Relaxed point defects in SrWN3 (P21/c)

Each is one defect in a periodic cell, named by the atoms that it adds and removes. Nearby atoms may have rearranged, and its site needn't be the most stable one. Unless it was free, the lattice is the bulk crystal's, which may come from another functional.

One interstitial N atom (N49Sr16W16, charge -1), loosely relaxed in r2SCAN:
81
Lattice="-6.0648 5.6285 7.0266 6.0648 5.6285 -7.0266 -8.285 5.6285 -7.7559" pbc="T T T"
N -2.061 10.87 -14.233
N -2.75 9.816 -11.477
N -5.189 8.775 -10.716
Sr -0.455 9.918 -10.094
W -3.734 9.777 -9.968
N -3.859 11.725 -9.688
Sr -6.014 7.196 -8.76
N -2.446 8.836 -8.825
Sr -6.149 12.758 -8.773
N -6.317 10.176 -8.618
W -2.688 6.978 -8.423
Sr 1.157 7.127 -8.374
N -5.097 9.55 -8.072
N -8.187 10.89 -6.996
N -3.594 6.927 -6.885
N -3.791 12.604 -6.885
W -6.552 9.829 -6.75
N -0.945 10.869 -6.828
W -6.591 15.509 -6.715
N 3.467 6.986 -6.547
Sr -3.261 9.673 -6.387
W 0.576 9.847 -6.365
N -6.829 7.983 -6.302
N -6.78 13.624 -6.321
N 0.356 7.965 -5.963
N -5.528 5.134 -5.39
N -5.542 10.752 -5.432
N 1.658 5.136 -5.075
W -5.653 7.047 -5.065
W -5.602 12.672 -5.117
Sr -8.961 6.912 -4.999
Sr -8.893 12.558 -5.012
Sr -1.783 6.923 -4.652
W 1.52 7.043 -4.72
N -8.887 9.717 -4.457
N -4.17 8.057 -4.406
N -4.12 13.686 -4.43
N -1.741 4.183 -4.15
N -1.683 9.765 -4.106
N 2.995 8.061 -4.046
N -6.644 7.069 -3.589
N -11.367 8.817 -3.637
N -6.578 12.678 -3.621
N -4.153 3.162 -3.279
N -4.161 8.804 -3.265
N 0.517 7.022 -3.249
Sr -6.55 9.936 -3.087
W -9.853 9.807 -2.968
Sr 0.606 4.214 -2.87
Sr 0.64 9.986 -2.686
N -9.87 11.739 -2.684
W -2.67 4.198 -2.624
W -2.645 9.804 -2.599
N -2.743 6.114 -2.311
N -2.685 11.739 -2.318
N -8.679 8.87 -1.748
N -1.472 3.262 -1.432
N -1.457 8.879 -1.388
W -8.873 6.985 -1.349
Sr -4.959 7.117 -1.338
N -11.656 9.917 -1.165
W -1.622 1.383 -1.014
N -7.211 11.579 -0.983
N -7.319 6.002 -0.881
W -1.714 6.993 -0.943
N -4.496 4.234 -0.824
N -4.41 9.861 -0.825
N -0.263 6.022 -0.289
N -6.971 10.817 0.115
N -2.829 7.023 0.457
Sr -9.375 9.747 0.638
W -5.445 9.852 0.63
Sr -2.194 4.085 1.008
Sr -2.189 9.754 1.015
N -5.699 7.989 1.077
N -4.422 5.093 1.974
W -4.483 7.03 2.25
Sr -7.814 6.914 2.347
N -2.997 8.066 2.911
N -5.45 7.05 3.758
N -6.146 6.021 6.489

One interstitial N atom (N49Sr16W16, charge -3), loosely relaxed in r2SCAN:
81
Lattice="-6.0648 5.6285 7.0266 6.0648 5.6285 -7.0266 -8.285 5.6285 -7.7559" pbc="T T T"
N -2.143 10.94 -14.22
N -2.658 9.865 -11.684
N -5.264 8.805 -10.893
W -3.811 9.878 -10.306
Sr -0.473 9.903 -10.051
N -3.93 11.767 -9.825
N -3.026 8.83 -9.029
Sr -5.751 7.179 -8.725
Sr -6.169 12.783 -8.678
Sr 1.061 7.076 -8.184
N -6.037 10.004 -8.179
W -2.449 7.202 -8.04
N -1.304 8.329 -7.064
N -8.444 10.854 -7.051
N -4.015 12.692 -7.03
N -3.748 6.864 -6.821
N -1.234 11.096 -6.711
W -6.832 9.878 -6.591
W -6.719 15.521 -6.637
N 3.578 6.939 -6.527
Sr -3.461 9.818 -6.516
W 0.121 9.76 -6.428
N -6.683 7.962 -6.294
N -6.878 13.602 -6.301
N 0.856 8.005 -5.732
N -5.582 5.101 -5.352
N -5.64 10.798 -5.408
Sr -8.823 6.989 -5.116
W -5.516 7.035 -5.089
W -5.627 12.732 -5.128
N 1.672 5.074 -4.968
Sr -8.896 12.564 -4.918
Sr -1.59 7.023 -4.755
N -8.541 9.817 -4.552
N -4.087 13.751 -4.571
W 1.734 6.98 -4.513
N -4.018 8.099 -4.479
N -1.476 4.235 -4.19
N -1.532 9.821 -4.133
N 3.226 8.076 -3.98
N -6.444 7.113 -3.564
N -11.178 8.955 -3.645
N -6.457 12.859 -3.548
N -4.033 3.24 -3.433
N -4.004 8.823 -3.326
N 0.659 7.025 -3.076
W -9.6 9.909 -3.085
Sr -6.367 9.906 -3.04
W -2.569 4.241 -2.786
W -2.541 9.827 -2.66
Sr 0.758 9.993 -2.69
Sr 0.691 4.249 -2.622
N -9.656 11.718 -2.617
N -2.793 6.123 -2.433
N -2.728 11.74 -2.303
N -8.589 8.904 -1.779
N -1.564 3.294 -1.436
W -9.01 7.067 -1.44
N -1.42 8.873 -1.402
Sr -5.039 7.062 -1.278
W -1.754 6.982 -1.052
N -11.835 9.96 -1.104
N -7.224 11.347 -1.101
W -1.606 1.402 -1.042
N -4.994 4.332 -0.881
N -7.51 6.116 -0.863
N -4.509 9.831 -0.724
N -0.024 0.447 -0.566
N -0.297 5.978 -0.418
N -6.974 10.847 0.164
N -2.865 6.948 0.336
Sr -9.428 9.853 0.504
W -5.507 9.831 0.756
Sr -2.578 4.058 0.982
Sr -2.255 9.714 0.953
N -5.786 7.932 1.077
N -4.718 5.102 1.907
W -4.617 6.979 2.259
Sr -7.835 6.96 2.387
N -3.033 7.965 2.799
N -5.504 7.102 3.818

One interstitial N atom (N49Sr16W16, charge +2, atomic moments summing to 0.8 μB), loosely relaxed in r2SCAN:
81
Lattice="-6.0648 5.6285 7.0266 6.0648 5.6285 -7.0266 -8.285 5.6285 -7.7559" pbc="T T T"
N -2.25 10.881 -14.213
N -2.623 9.8 -11.73
N -5.18 8.882 -10.757
W -3.648 9.884 -10.278
Sr -0.332 9.99 -9.905
N -3.787 11.761 -9.867
W -2.368 7.085 -9.056
N -2.656 8.965 -8.915
Sr -5.854 7.128 -8.614
Sr -5.934 12.747 -8.6
Sr 1.322 7.154 -8.196
N -5.81 9.907 -8.023
N -3.047 6.724 -7.247
N -8.304 10.821 -7.15
N -3.606 12.55 -7.104
N -1.2 5.497 -6.976
N -1.113 10.894 -6.792
N 3.586 7.01 -6.741
Sr -3.469 9.76 -6.558
W -6.781 9.84 -6.536
W -6.833 15.498 -6.537
N -2.386 5.925 -6.445
N -6.808 7.911 -6.238
N -6.85 13.554 -6.229
W 0.375 9.866 -6.149
N 0.322 7.935 -5.799
N -5.651 5.147 -5.303
N -5.635 10.795 -5.292
Sr -9.139 12.548 -5.329
Sr -9.043 6.962 -5.226
N 1.496 5.136 -4.95
W -5.79 7.03 -4.894
W -5.871 12.651 -4.899
W 1.454 7.054 -4.554
N -8.592 9.756 -4.624
N -4.248 8.045 -4.469
N -1.399 4.272 -4.362
Sr -1.777 7.158 -4.44
N -1.425 9.881 -4.258
N -4.358 13.575 -4.304
N 2.966 8.095 -4.089
N -11.154 8.853 -3.725
N -7 12.709 -3.459
N -3.974 3.211 -3.385
N -6.775 7.079 -3.411
N -3.937 8.8 -3.387
W -9.639 9.839 -3.192
N 0.529 7.09 -3.034
W -2.448 4.201 -2.897
Sr -6.356 9.839 -2.919
N -9.835 11.775 -2.921
W -2.474 9.845 -2.814
Sr 0.782 4.346 -2.505
Sr 0.8 9.946 -2.531
N -2.694 11.718 -2.401
N -2.674 6.035 -2.332
N -8.628 8.949 -1.813
N -1.423 3.3 -1.581
W -8.696 7.018 -1.566
N -1.438 8.9 -1.515
W -1.498 1.391 -1.205
N -7.034 11.641 -1.168
W -1.562 7.005 -1.091
Sr -4.851 7.139 -1.119
N -11.917 9.906 -0.994
N -7.205 5.997 -0.919
N -4.75 4.232 -0.633
N -4.886 9.869 -0.594
N -0.06 5.997 -0.491
N -2.587 7.023 0.355
Sr -9.741 9.461 0.583
Sr -2.424 4.095 0.799
Sr -2.461 9.788 0.827
W -5.789 9.871 0.947
N -5.795 7.981 1.226
N -4.508 5.177 2.076
Sr -7.962 6.883 2.227
W -4.692 7.056 2.497
N -3.175 8.081 2.962
N -5.662 7.062 3.99
N -6.073 6.005 6.468

One interstitial N atom (N49Sr16W16, charge -2, atomic moments summing to 0.7 μB), loosely relaxed in r2SCAN:
81
Lattice="-6.0648 5.6285 7.0266 6.0648 5.6285 -7.0266 -8.285 5.6285 -7.7559" pbc="T T T"
N -2.138 10.932 -14.223
N -2.674 9.862 -11.665
N -5.275 8.797 -10.894
W -3.837 9.895 -10.3
Sr -0.489 9.91 -10.046
N -3.933 11.79 -9.832
N -3.072 8.862 -8.998
Sr -5.766 7.177 -8.728
Sr -6.168 12.781 -8.679
Sr 1.143 7.125 -8.259
N -6.023 10.006 -8.194
W -2.5 7.236 -8.042
N -1.304 8.325 -7.107
N -8.432 10.857 -7.051
N -4.002 12.697 -7.033
N -0.961 5.232 -6.833
N -3.778 6.894 -6.821
N -1.222 11.074 -6.734
W -6.824 9.878 -6.611
W -6.712 15.525 -6.637
N 3.566 6.942 -6.542
Sr -3.471 9.843 -6.499
W 0.145 9.756 -6.43
N -6.7 7.966 -6.305
N -6.872 13.609 -6.292
N 0.805 7.954 -5.772
N -5.644 10.8 -5.416
N -5.59 5.108 -5.34
Sr -8.843 6.998 -5.12
W -5.539 7.046 -5.086
W -5.629 12.727 -5.122
N 1.664 5.049 -4.965
Sr -8.884 12.565 -4.903
Sr -1.612 7.039 -4.744
N -4.083 13.732 -4.561
W 1.727 6.976 -4.541
N -4.039 8.104 -4.473
N -8.565 9.808 -4.523
N -1.473 4.22 -4.214
N -1.53 9.809 -4.145
N 3.189 8.105 -3.989
N -6.475 7.127 -3.568
N -11.173 8.942 -3.631
N -6.46 12.838 -3.539
N -4.027 3.227 -3.426
N -4.01 8.827 -3.319
N 0.662 7.025 -3.099
W -9.6 9.901 -3.05
Sr -6.359 9.916 -3.056
W -2.557 4.233 -2.799
W -2.534 9.822 -2.67
Sr 0.759 9.978 -2.687
Sr 0.693 4.252 -2.617
N -9.579 11.724 -2.561
N -2.784 6.113 -2.437
N -2.707 11.735 -2.314
N -8.557 8.926 -1.752
N -1.547 3.287 -1.454
W -9 7.077 -1.444
N -1.424 8.868 -1.407
Sr -5.041 7.067 -1.296
W -1.76 6.978 -1.05
N -11.808 9.966 -1.094
W -1.594 1.397 -1.046
N -7.165 11.369 -1.035
N -4.967 4.322 -0.88
N -7.51 6.1 -0.877
N -4.539 9.853 -0.709
N -0.02 0.442 -0.563
N -0.302 5.983 -0.414
N -2.876 6.946 0.334
Sr -9.468 9.832 0.55
W -5.506 9.813 0.783
Sr -2.547 4.074 0.962
Sr -2.245 9.705 0.954
N -5.765 7.935 1.065
N -4.703 5.077 1.906
W -4.597 6.958 2.255
Sr -7.825 6.945 2.374
N -3.027 7.95 2.809
N -5.493 7.083 3.803

Sr in place of one W atom (N48Sr17W15, charge +2), loosely relaxed in r2SCAN:
80
Lattice="-6.0648 5.6285 7.0266 6.0648 5.6285 -7.0266 -8.285 5.6285 -7.7559" pbc="T T T"
N -2.683 9.882 -11.556
N -5.662 14.336 -10.791
N -5.203 8.898 -10.736
W -3.716 9.933 -10.094
Sr -0.389 9.941 -10.035
N -3.876 11.847 -9.859
N -2.581 9.073 -8.805
Sr -5.886 7.151 -8.698
Sr -6.051 12.658 -8.66
W -2.659 7.157 -8.425
Sr 1.186 7.203 -8.264
N -5.724 9.898 -8.111
N -1.116 6.08 -7.91
N -8.212 16.449 -7.191
N -8.183 10.829 -7.065
N -3.726 7.05 -6.978
N -3.834 12.647 -7.001
N -1.014 5.262 -6.835
N -1.111 10.89 -6.736
W -6.647 15.455 -6.713
N 3.463 7.011 -6.578
W -6.588 9.766 -6.541
Sr -3.388 9.753 -6.421
N -6.759 7.901 -6.277
N -6.797 13.557 -6.321
W 0.354 9.842 -6.164
N -8.736 10.499 -5.904
N 0.415 7.919 -5.806
N -5.52 5.075 -5.451
N -5.573 10.707 -5.292
Sr -8.86 6.745 -5.198
W -5.567 6.972 -5.059
W -5.602 12.682 -5.084
N 1.567 5.053 -5.014
Sr -8.94 12.974 -4.982
Sr -1.791 6.874 -4.761
W 1.451 6.874 -4.635
N -4.13 13.73 -4.492
N -4.097 8.029 -4.429
N -1.546 4.189 -4.231
N -1.543 9.784 -4.152
N 3.048 8.074 -3.983
N -6.533 6.949 -3.581
N -6.522 12.778 -3.568
Sr -9.675 9.852 -3.483
N -4.038 3.17 -3.346
N -4.065 8.789 -3.322
N 0.523 6.807 -3.119
W -2.554 4.186 -2.778
Sr -6.332 10.05 -2.791
N -9.677 12.062 -2.761
W -2.579 9.801 -2.708
Sr 0.717 4.216 -2.622
Sr 0.613 10.09 -2.527
N -2.706 6.07 -2.318
N -2.708 11.698 -2.313
N -8.349 8.73 -1.802
N -1.474 3.26 -1.478
W -8.809 6.998 -1.417
N -1.484 8.848 -1.416
Sr -5.021 7.094 -1.284
N -11.787 9.879 -1.199
W -1.615 1.376 -1.046
W -1.731 7.006 -1.007
N -7.295 5.966 -0.84
N -4.8 4.244 -0.67
N -4.62 9.842 -0.741
N -0.089 0.39 -0.506
N -0.221 5.941 -0.326
N -2.812 7.044 0.396
Sr -9.431 9.721 0.376
Sr -2.577 4.139 0.686
W -5.631 9.799 0.724
Sr -2.365 9.766 0.887
N -5.784 7.91 1.108
N -4.513 5.11 2.073
Sr -7.871 6.939 2.299
W -4.583 7.055 2.349
N -3.115 8.154 2.918
N -5.531 7.099 3.858

Sr in place of one W atom (N48Sr17W15, charge -2, atomic moments summing to 1.4 μB), loosely relaxed in r2SCAN:
80
Lattice="-6.0648 5.6285 7.0266 6.0648 5.6285 -7.0266 -8.285 5.6285 -7.7559" pbc="T T T"
N -2.182 10.904 -14.179
N -2.506 9.849 -11.669
N -5.133 8.98 -10.84
N -5.816 13.883 -10.424
W -3.585 9.912 -10.245
Sr -0.326 10.006 -9.941
N -3.748 11.789 -9.83
N -2.563 9.098 -8.853
W -2.591 7.151 -8.554
Sr -5.869 7.294 -8.591
Sr 1.224 7.133 -8.28
Sr -5.932 12.4 -8.283
N -6.145 9.819 -8.056
N -8.321 11.153 -7.17
N -3.599 7.061 -7.058
N -3.629 12.514 -6.959
N -1.052 5.228 -6.865
N -1.015 10.837 -6.772
N 3.517 7.066 -6.611
W -6.689 15.549 -6.586
Sr -3.624 9.753 -6.526
W -7.036 9.849 -6.376
N -6.683 7.86 -6.223
W 0.476 9.854 -6.162
N -6.748 13.652 -6.199
N 0.286 7.918 -5.969
N -5.487 5.097 -5.33
N -5.734 10.824 -5.328
Sr -8.906 7.002 -5.207
N -8.58 9.607 -5.172
Sr -8.995 12.666 -5.187
N 1.538 5.08 -4.998
W -5.622 7.009 -4.97
Sr -1.959 6.899 -4.923
W -5.743 12.7 -4.881
W 1.223 6.911 -4.677
N -4.16 8.136 -4.463
N -1.579 4.103 -4.311
N -4.173 13.617 -4.349
N -1.515 9.869 -4.219
N 2.745 7.84 -3.83
N -6.588 7.028 -3.467
N -6.73 12.815 -3.401
N -4.054 3.177 -3.262
N 0.103 6.877 -3.309
N -4.061 8.898 -3.34
Sr -10.012 9.778 -3.151
Sr -6.541 9.903 -2.95
W -2.533 4.205 -2.809
W -2.548 9.881 -2.768
N -9.72 12.097 -2.819
Sr 0.745 4.284 -2.549
N -2.779 6.09 -2.516
Sr 0.645 10.079 -2.444
N -2.657 11.773 -2.338
N -8.396 8.747 -1.662
N -1.431 3.335 -1.483
N -1.433 8.992 -1.499
W -8.665 6.963 -1.419
W -1.587 7.051 -1.296
Sr -4.852 7.162 -1.269
W -1.56 1.451 -1.073
N -11.819 10.011 -1.076
N -7.157 11.613 -0.97
N -7.092 5.981 -0.866
N -4.643 9.853 -0.696
N -4.626 4.295 -0.623
N -0.103 6.077 -0.65
N -0.032 0.472 -0.487
N -2.542 7.014 0.21
Sr -9.454 9.634 0.491
Sr -2.26 4.291 0.785
W -5.662 9.793 0.76
Sr -2.349 9.755 0.854
N -5.733 7.877 1.13
N -4.396 5.108 2.173
Sr -7.884 6.892 2.226
W -4.598 7.041 2.432
N -3.103 8.127 2.893
N -5.567 7.114 3.924

Sr in place of one W atom (N48Sr17W15, charge -4), loosely relaxed in r2SCAN:
80
Lattice="-6.0648 5.6285 7.0266 6.0648 5.6285 -7.0266 -8.285 5.6285 -7.7559" pbc="T T T"
N -2.152 10.902 -14.171
N -2.475 9.804 -11.633
N -5.1 8.953 -10.862
N -5.848 14.096 -10.288
W -3.564 9.875 -10.215
Sr -0.314 9.989 -9.987
N -3.737 11.749 -9.825
N -2.537 9.062 -8.808
Sr -5.922 7.278 -8.678
W -2.645 7.127 -8.473
Sr -6.006 12.434 -8.509
Sr 1.168 7.141 -8.313
N -6.249 9.826 -8.176
N -8.354 11.127 -7.141
N -3.659 7.038 -6.98
N -3.706 12.506 -6.923
N -0.979 10.819 -6.778
N 3.485 7.076 -6.555
W -6.629 15.571 -6.623
W -6.996 9.818 -6.45
Sr -3.492 9.756 -6.438
N -6.668 7.838 -6.297
W 0.551 9.832 -6.265
N -6.668 13.648 -6.324
N 0.204 7.97 -6.031
N -5.666 10.772 -5.437
N -5.445 5.074 -5.31
Sr -8.889 7.022 -5.154
N -8.493 9.602 -5.142
Sr -8.85 12.645 -5.131
W -5.595 12.679 -5.073
N 1.628 5.056 -5.045
W -5.584 6.998 -5.039
Sr -1.914 6.889 -4.87
W 1.278 6.972 -4.691
N -4.153 8.136 -4.448
N -4.056 13.635 -4.441
N -1.636 4.112 -4.245
N -1.721 9.88 -4.188
N 2.558 7.924 -3.733
N -6.544 12.791 -3.565
N -6.562 7.02 -3.545
N 0.109 6.866 -3.357
N -4.061 3.14 -3.304
N -4.173 8.886 -3.303
Sr -9.994 9.754 -3.153
Sr -6.62 9.937 -3.067
N -9.706 12.102 -2.799
W -2.588 4.202 -2.743
Sr 0.708 4.285 -2.671
W -2.67 9.895 -2.683
Sr 0.573 10.009 -2.579
N -2.826 6.103 -2.497
N -2.683 11.809 -2.307
N -8.366 8.706 -1.64
N -1.435 3.326 -1.452
N -1.498 8.978 -1.484
W -8.715 6.942 -1.375
Sr -4.923 7.186 -1.323
W -1.663 7.044 -1.241
N -11.748 10.164 -1.065
W -1.601 1.452 -1.018
N -7.202 11.604 -1.007
N -7.135 5.986 -0.864
N -4.499 9.898 -0.781
N -4.547 4.245 -0.741
N -0.183 6.08 -0.605
N -0.072 0.453 -0.485
N -7.027 10.866 0.135
N -2.652 7.009 0.245
Sr -9.392 9.657 0.502
W -5.53 9.842 0.685
Sr -2.237 4.239 0.857
Sr -2.288 9.756 0.904
N -5.673 7.934 1.09
N -4.379 5.132 2.083
Sr -7.783 6.893 2.288
W -4.499 7.052 2.341
N -2.971 8.091 2.859
N -5.45 7.138 3.848

Sr in place of one W atom (N48Sr17W15, charge -1, atomic moments summing to 0.7 μB), loosely relaxed in r2SCAN:
80
Lattice="-6.0648 5.6285 7.0266 6.0648 5.6285 -7.0266 -8.285 5.6285 -7.7559" pbc="T T T"
N -2.157 10.889 -14.199
N -2.563 9.845 -11.653
N -5.161 8.954 -10.796
N -5.808 13.927 -10.526
W -3.616 9.913 -10.217
Sr -0.351 9.982 -9.967
N -3.771 11.8 -9.832
N -2.577 9.09 -8.839
Sr -5.873 7.308 -8.603
W -2.611 7.15 -8.511
Sr -5.918 12.458 -8.378
Sr 1.227 7.138 -8.271
N -6.172 9.876 -8.072
N -8.232 11.248 -7.146
N -3.61 7.067 -7.015
N -3.657 12.531 -6.964
N -1.036 5.232 -6.861
N -1.015 10.83 -6.775
N 3.521 7.046 -6.625
W -6.67 15.52 -6.627
Sr -3.589 9.76 -6.499
W -6.982 9.825 -6.363
N -6.672 7.882 -6.238
W 0.472 9.845 -6.167
N -6.759 13.629 -6.22
N 0.287 7.911 -5.939
N -5.488 5.092 -5.375
N -5.709 10.792 -5.311
Sr -8.886 6.985 -5.201
N -8.61 9.663 -5.245
Sr -8.99 12.711 -5.117
N 1.544 5.098 -4.994
W -5.609 6.995 -4.985
Sr -1.93 6.898 -4.886
W -5.714 12.693 -4.916
W 1.266 6.927 -4.661
N -4.164 8.114 -4.437
N -4.167 13.644 -4.371
N -1.587 4.133 -4.279
N -1.553 9.84 -4.211
N 2.819 7.911 -3.909
N -6.591 6.987 -3.5
N -6.691 12.812 -3.434
N -4.052 3.172 -3.27
N -4.084 8.882 -3.323
N 0.19 6.895 -3.241
Sr -9.986 9.771 -3.152
Sr -6.527 9.943 -2.917
W -2.547 4.21 -2.786
W -2.572 9.876 -2.758
N -9.726 12.086 -2.787
Sr 0.729 4.262 -2.589
N -2.779 6.109 -2.491
Sr 0.627 10.072 -2.463
N -2.662 11.769 -2.355
N -8.372 8.732 -1.68
N -1.438 3.336 -1.468
N -1.464 8.959 -1.485
W -8.682 6.954 -1.417
W -1.617 7.055 -1.265
Sr -4.886 7.153 -1.276
W -1.559 1.441 -1.083
N -11.799 9.936 -1.116
N -7.169 11.626 -0.957
N -7.118 5.968 -0.864
N -4.623 9.865 -0.7
N -4.622 4.266 -0.625
N -0.134 6.011 -0.599
N -0.029 0.461 -0.503
N -2.551 7.011 0.247
Sr -9.433 9.644 0.489
Sr -2.303 4.252 0.808
W -5.645 9.807 0.754
Sr -2.344 9.761 0.875
N -5.746 7.893 1.123
N -4.42 5.11 2.161
Sr -7.884 6.895 2.231
W -4.613 7.044 2.424
N -3.125 8.131 2.913
N -5.595 7.104 3.905

Sr in place of one W atom (N48Sr17W15, charge -3, atomic moments summing to 0.8 μB), loosely relaxed in r2SCAN:
80
Lattice="-6.0648 5.6285 7.0266 6.0648 5.6285 -7.0266 -8.285 5.6285 -7.7559" pbc="T T T"
N -2.144 10.914 -14.174
N -2.537 9.825 -11.621
N -5.145 8.955 -10.834
N -5.832 14.134 -10.546
W -3.614 9.901 -10.198
Sr -0.351 9.981 -10.022
N -3.776 11.786 -9.809
N -2.588 9.063 -8.812
Sr -5.929 7.32 -8.68
W -2.657 7.13 -8.46
Sr -6.047 12.471 -8.539
Sr 1.162 7.143 -8.356
N -6.244 9.885 -8.158
N -8.379 11.124 -7.101
N -3.661 7.028 -6.962
N -3.742 12.519 -6.906
N -1 10.782 -6.784
W -6.634 15.545 -6.671
N 3.441 7.037 -6.552
Sr -3.526 9.75 -6.442
W -6.994 9.84 -6.425
N -6.627 7.866 -6.296
W 0.544 9.823 -6.268
N -6.706 13.639 -6.323
N 0.277 7.932 -6.017
N -5.455 5.06 -5.379
N -5.666 10.773 -5.396
N 1.637 5.048 -5.085
Sr -8.828 7.012 -5.137
W -5.538 6.986 -5.072
N -8.474 9.594 -5.104
Sr -8.879 12.66 -5.104
W -5.616 12.686 -5.064
Sr -1.84 6.909 -4.829
W 1.385 6.929 -4.749
N -4.1 8.112 -4.461
N -4.079 13.643 -4.426
N -1.638 4.126 -4.22
N -1.653 9.858 -4.16
N 2.777 7.944 -3.918
N -6.509 6.999 -3.571
N -6.573 12.815 -3.563
N 0.292 6.859 -3.356
N -4.08 3.163 -3.299
N -4.123 8.86 -3.321
Sr -9.954 9.762 -3.101
Sr -6.579 9.918 -3.051
N -9.727 12.094 -2.777
W -2.6 4.212 -2.725
Sr 0.686 4.286 -2.665
W -2.642 9.875 -2.68
N -2.801 6.117 -2.469
Sr 0.578 10.103 -2.547
N -2.678 11.794 -2.311
N -8.341 8.691 -1.612
N -1.471 8.973 -1.454
N -1.464 3.323 -1.427
W -8.739 6.935 -1.347
Sr -4.953 7.153 -1.339
W -1.703 7.056 -1.167
N -11.786 10.065 -1.152
W -1.626 1.448 -1.005
N -7.202 11.619 -0.996
N -7.173 5.948 -0.863
N -4.532 9.873 -0.815
N -4.559 4.267 -0.74
N -0.216 6.099 -0.555
N -0.076 0.485 -0.472
N -7.031 10.867 0.134
N -2.712 7.026 0.301
Sr -9.377 9.651 0.541
W -5.545 9.823 0.655
Sr -2.245 4.212 0.907
Sr -2.274 9.764 0.918
N -5.706 7.925 1.074
N -4.415 5.124 2.083
Sr -7.802 6.883 2.294
W -4.518 7.055 2.324
N -3.011 8.111 2.873
N -5.472 7.141 3.831

Sr in place of one N atom (N47Sr17W16, charge +1), loosely relaxed in r2SCAN:
80
Lattice="-6.0648 5.6285 7.0266 6.0648 5.6285 -7.0266 -8.285 5.6285 -7.7559" pbc="T T T"
N -2.667 9.736 -11.748
N -5.134 8.743 -10.626
W -3.586 9.801 -10.23
Sr -0.286 9.939 -10.052
N -3.723 11.674 -9.847
N -2.438 8.981 -8.93
Sr -5.903 12.645 -8.734
W -2.545 7.094 -8.57
Sr -5.977 7.192 -8.535
Sr 1.245 7.329 -8.052
N -5.809 9.856 -8.027
N -1.075 6.094 -7.889
N -8.352 16.464 -7.256
N -3.67 7.021 -7.205
N -8.226 10.892 -7.16
N -3.636 12.72 -7.211
W -6.791 15.484 -6.753
N -1.083 5.346 -6.748
N 3.53 7.057 -6.727
N -1.136 10.872 -6.729
Sr -3.489 9.771 -6.598
W -6.753 9.879 -6.52
N -6.84 13.603 -6.401
N -6.961 7.963 -6.226
W 0.386 9.875 -6.111
N 0.292 8.003 -5.735
N -5.637 5.174 -5.562
N -5.523 10.858 -5.372
Sr -9.001 12.685 -5.337
Sr -9.228 6.951 -5.196
W -5.667 12.771 -5.119
W -5.855 7.019 -4.993
N 1.52 5.156 -4.831
Sr -1.968 6.941 -4.817
N -9.07 9.516 -4.846
N -4.15 13.807 -4.637
N -4.321 8.035 -4.524
W 1.217 7.019 -4.351
N -1.42 4.231 -4.332
N -1.506 9.86 -4.236
Sr -11.286 10.085 -3.791
N 2.662 7.808 -3.607
N -6.512 12.883 -3.562
N -3.977 3.247 -3.492
N -6.795 6.873 -3.503
N -4.015 8.741 -3.423
W -8.571 10.028 -3.196
N 0.015 6.987 -2.99
W -2.483 4.208 -2.902
N -9.49 11.681 -2.91
W -2.605 9.814 -2.832
Sr -5.733 10.464 -2.804
Sr 0.744 4.241 -2.499
N -2.787 6.043 -2.401
Sr 0.345 9.864 -2.417
N -2.88 11.702 -2.42
N -8.08 8.836 -1.834
N -1.461 3.258 -1.586
W -8.602 6.981 -1.587
N -1.638 8.909 -1.47
N -12.001 9.883 -1.317
W -1.629 1.366 -1.225
W -1.557 6.964 -1.23
Sr -4.905 7.188 -1.212
N -7.229 5.922 -0.866
N -4.779 4.249 -0.62
N -0.028 5.96 -0.568
N -4.683 9.899 -0.53
N -2.465 6.92 0.315
Sr -9.512 9.763 0.292
Sr -2.317 4.174 0.63
Sr -2.444 9.725 0.873
W -5.701 9.895 0.934
N -5.768 7.952 1.189
N -4.461 5.14 2.116
Sr -7.965 6.951 2.203
W -4.708 7.042 2.488
N -3.168 7.971 3.068
N -5.745 7.02 3.934
N -6.193 6.004 6.421

Sr in place of one N atom (N47Sr17W16, charge +3), loosely relaxed in r2SCAN:
80
Lattice="-6.0648 5.6285 7.0266 6.0648 5.6285 -7.0266 -8.285 5.6285 -7.7559" pbc="T T T"
N -2.889 10.001 -11.64
N -5.279 8.869 -10.651
Sr -0.477 9.933 -10.159
W -3.805 9.953 -10.107
N -3.914 11.851 -9.682
N -2.634 8.957 -8.969
Sr -5.946 7.306 -8.701
Sr -6.164 12.53 -8.733
W -2.671 7.105 -8.456
Sr 1.257 7.177 -8.399
N -5.907 9.962 -8.145
N -1.131 6.112 -7.97
N -7.658 16.3 -7.825
N -3.698 7.075 -7.012
W -6.32 15.389 -6.998
N -0.864 5.4 -6.882
N -1.051 10.694 -6.904
N 4.163 6.833 -6.75
N -8.411 10.858 -6.793
N -3.741 12.477 -6.838
W -6.763 9.867 -6.586
Sr -3.446 9.676 -6.42
N -6.676 13.612 -6.406
N -6.917 7.986 -6.283
W 0.484 9.813 -6.297
N 0.183 7.972 -5.866
N -5.447 5.12 -5.678
N -5.602 10.709 -5.338
N 1.722 5.241 -5.103
W -5.708 7.005 -5.12
W -5.562 12.652 -5.115
Sr -8.735 13.124 -5.095
Sr -9.098 7.034 -4.985
W 1.409 7.122 -4.659
Sr -1.846 7.01 -4.553
N -4.281 8.038 -4.426
N 2.73 8.332 -4.416
N -4.083 13.635 -4.419
N -1.632 4.434 -4.144
N -1.829 9.671 -4.122
N -9.215 9.29 -3.938
N -6.593 12.806 -3.668
N -6.678 6.882 -3.649
N -4.14 3.224 -3.351
N -4.258 8.735 -3.265
N 0.5 7.01 -3.077
Sr -6.454 9.985 -2.99
W -2.654 4.246 -2.711
Sr 0.61 4.394 -2.723
Sr 0.51 9.598 -2.742
N -9.74 11.75 -2.747
W -2.753 9.758 -2.595
N -2.678 11.706 -2.4
W -9.586 9.848 -2.31
N -2.838 6.085 -2.177
N -1.453 3.22 -1.644
N -11.301 9.43 -1.534
W -1.314 1.303 -1.408
N -1.598 8.836 -1.366
W -8.831 6.972 -1.289
Sr -5.079 7.126 -1.273
N -8.283 8.875 -1.329
N -7.377 5.856 -0.932
N -4.462 9.938 -0.864
W -1.84 6.979 -0.82
N -4.484 4.144 -0.681
N -0.378 6.007 -0.146
Sr -2.222 3.679 0.52
N -2.949 7.036 0.576
W -5.452 9.986 0.63
Sr -9.14 9.682 0.915
Sr -2.195 9.947 0.891
N -5.899 8.147 1.031
N -4.852 5.338 2.104
Sr -7.915 6.657 2.229
W -4.815 7.266 2.347
Sr -2.502 5.258 2.844
N -3.174 8.039 3.053
N -5.842 7.348 3.803
N -5.797 5.848 5.982
